Relaxed structures from a DFT study of the reaction H* + H* → H2(g) (recombinative desorption) at an atom of a step's edge and a top atom bonded to it (C-H and Si-H) on H-covered 4H-SiC(0001) with bilayer steps

They can include metastable forms and reference structures, such as a clean host or a free molecule. Learned potentials proposed many of the starting structures, and made any amorphous part.

A slab (C80H64Si80), relaxed in r2SCAN+rVV10 with the first 96 atoms held:
224
Lattice="12.2996 0 0 0 21.3035 0 0 0 22.5" pbc="T T F"
H 0 1.775 6
H 3.075 1.775 6
H 6.15 1.775 6
H 9.225 1.775 6
H 1.537 4.438 6
H 4.612 4.438 6
H 7.687 4.438 6
H 10.762 4.438 6
H 0 7.101 6
H 3.075 7.101 6
H 6.15 7.101 6
H 9.225 7.101 6
H 1.537 9.764 6
H 4.612 9.764 6
H 7.687 9.764 6
H 10.762 9.764 6
H 0 12.427 6
H 3.075 12.427 6
H 6.15 12.427 6
H 9.225 12.427 6
H 1.537 15.09 6
H 4.612 15.09 6
H 7.687 15.09 6
H 10.762 15.09 6
H 0 17.753 6
H 3.075 17.753 6
H 6.15 17.753 6
H 9.225 17.753 6
H 1.537 20.416 6
H 4.612 20.416 6
H 7.687 20.416 6
H 10.762 20.416 6
C 0 1.775 7.08
C 3.075 1.775 7.08
C 6.15 1.775 7.08
C 9.225 1.775 7.08
C 1.537 4.438 7.08
C 4.612 4.438 7.08
C 7.687 4.438 7.08
C 10.762 4.438 7.08
C 0 7.101 7.08
C 3.075 7.101 7.08
C 6.15 7.101 7.08
C 9.225 7.101 7.08
C 1.537 9.764 7.08
C 4.612 9.764 7.08
C 7.687 9.764 7.08
C 10.762 9.764 7.08
C 0 12.427 7.08
C 3.075 12.427 7.08
C 6.15 12.427 7.08
C 9.225 12.427 7.08
C 1.537 15.09 7.08
C 4.612 15.09 7.08
C 7.687 15.09 7.08
C 10.762 15.09 7.08
C 0 17.753 7.08
C 3.075 17.753 7.08
C 6.15 17.753 7.08
C 9.225 17.753 7.08
C 1.537 20.416 7.08
C 4.612 20.416 7.08
C 7.687 20.416 7.08
C 10.762 20.416 7.08
Si 0 0 7.707
Si 3.075 0 7.707
Si 6.15 0 7.707
Si 9.225 0 7.707
Si 1.537 2.663 7.707
Si 4.612 2.663 7.707
Si 7.687 2.663 7.707
Si 10.762 2.663 7.707
Si 0 5.326 7.707
Si 3.075 5.326 7.707
Si 6.15 5.326 7.707
Si 9.225 5.326 7.707
Si 1.537 7.989 7.707
Si 4.612 7.989 7.707
Si 7.687 7.989 7.707
Si 10.762 7.989 7.707
Si 0 10.652 7.707
Si 3.075 10.652 7.707
Si 6.15 10.652 7.707
Si 9.225 10.652 7.707
Si 1.537 13.315 7.707
Si 4.612 13.315 7.707
Si 7.687 13.315 7.707
Si 10.762 13.315 7.707
Si 0 15.978 7.707
Si 3.075 15.978 7.707
Si 6.15 15.978 7.707
Si 9.225 15.978 7.707
Si 1.537 18.641 7.707
Si 4.612 18.641 7.707
Si 7.687 18.641 7.707
Si 10.762 18.641 7.707
C 0 0.007 9.546
C 3.075 0.007 9.546
C 6.15 0.007 9.546
C 9.225 0.006 9.546
C 1.538 2.65 9.578
C 4.612 2.65 9.578
C 7.687 2.65 9.578
C 10.762 2.65 9.578
C 0 5.298 9.601
C 3.075 5.298 9.601
C 6.15 5.298 9.601
C 9.225 5.298 9.601
C 1.538 7.969 9.603
C 4.612 7.969 9.603
C 7.687 7.969 9.603
C 10.762 7.969 9.603
C 0 10.644 9.608
C 3.075 10.644 9.608
C 6.15 10.644 9.608
C 9.225 10.644 9.609
C 1.538 13.321 9.595
C 4.612 13.321 9.595
C 7.687 13.321 9.595
C 10.762 13.321 9.595
C 0 15.995 9.6
C 3.075 15.995 9.6
C 6.15 15.995 9.6
C 9.225 15.995 9.6
C 1.537 18.677 9.65
C 4.612 18.677 9.65
C 7.687 18.677 9.65
C 10.762 18.677 9.65
Si 0 1.757 10.172
Si 3.075 1.757 10.172
Si 6.15 1.757 10.172
Si 9.225 1.757 10.172
Si 1.538 4.401 10.23
Si 4.612 4.401 10.23
Si 7.687 4.401 10.23
Si 10.762 4.401 10.23
Si 0 7.067 10.234
Si 3.075 7.067 10.234
Si 6.15 7.067 10.234
Si 9.225 7.067 10.234
Si 1.537 9.745 10.244
Si 4.612 9.745 10.244
Si 7.687 9.745 10.244
Si 10.762 9.745 10.244
Si 0 12.428 10.206
Si 3.075 12.428 10.206
Si 6.15 12.428 10.206
Si 9.225 12.428 10.206
Si 1.537 15.101 10.214
Si 4.612 15.101 10.214
Si 7.687 15.101 10.214
Si 10.762 15.1 10.214
Si 0 17.772 10.245
Si 3.075 17.772 10.245
Si 6.15 17.772 10.245
Si 9.225 17.772 10.245
Si 1.538 20.497 10.257
Si 4.612 20.497 10.258
Si 7.687 20.497 10.257
Si 10.762 20.497 10.257
H 0 12.463 11.698
H 3.075 12.463 11.698
H 6.15 12.463 11.698
H 9.225 12.463 11.698
H 1.537 15.093 11.704
H 4.613 15.093 11.704
H 7.687 15.093 11.704
H 10.762 15.093 11.704
H 0 17.735 11.736
H 3.075 17.735 11.736
H 6.15 17.735 11.736
H 9.225 17.735 11.736
C 0 1.589 12.048
C 3.075 1.589 12.048
C 6.15 1.589 12.048
C 9.225 1.589 12.048
C 1.537 4.295 12.117
C 4.612 4.295 12.117
C 7.687 4.295 12.117
C 10.762 4.295 12.117
C 0 6.993 12.121
C 3.075 6.993 12.121
C 6.15 6.993 12.121
C 9.225 6.993 12.121
C 1.538 9.637 12.119
C 4.612 9.637 12.119
C 7.687 9.637 12.119
C 10.762 9.637 12.119
Si 1.537 0.521 12.347
Si 4.612 0.521 12.347
Si 7.687 0.521 12.347
Si 10.762 0.521 12.347
H 1.538 10.651 12.542
H 4.612 10.652 12.542
H 7.688 10.651 12.542
H 10.762 10.651 12.542
Si 0 3.365 12.719
Si 3.075 3.365 12.719
Si 6.15 3.365 12.719
Si 9.225 3.365 12.719
Si 1.537 6.087 12.734
Si 4.612 6.087 12.734
Si 7.687 6.087 12.734
Si 10.762 6.087 12.734
Si 0 8.771 12.75
Si 3.075 8.771 12.75
Si 6.15 8.771 12.75
Si 9.225 8.77 12.75
H 1.537 21.203 13.698
H 4.612 21.203 13.698
H 7.687 21.204 13.699
H 10.763 21.202 13.698
H 0 3.352 14.209
H 3.075 3.352 14.209
H 6.15 3.352 14.209
H 9.224 3.352 14.209
H 1.538 6.094 14.225
H 4.613 6.094 14.226
H 7.687 6.095 14.226
H 10.762 6.095 14.226
H 0 8.774 14.24
H 3.075 8.774 14.24
H 6.15 8.774 14.24
H 9.225 8.774 14.24
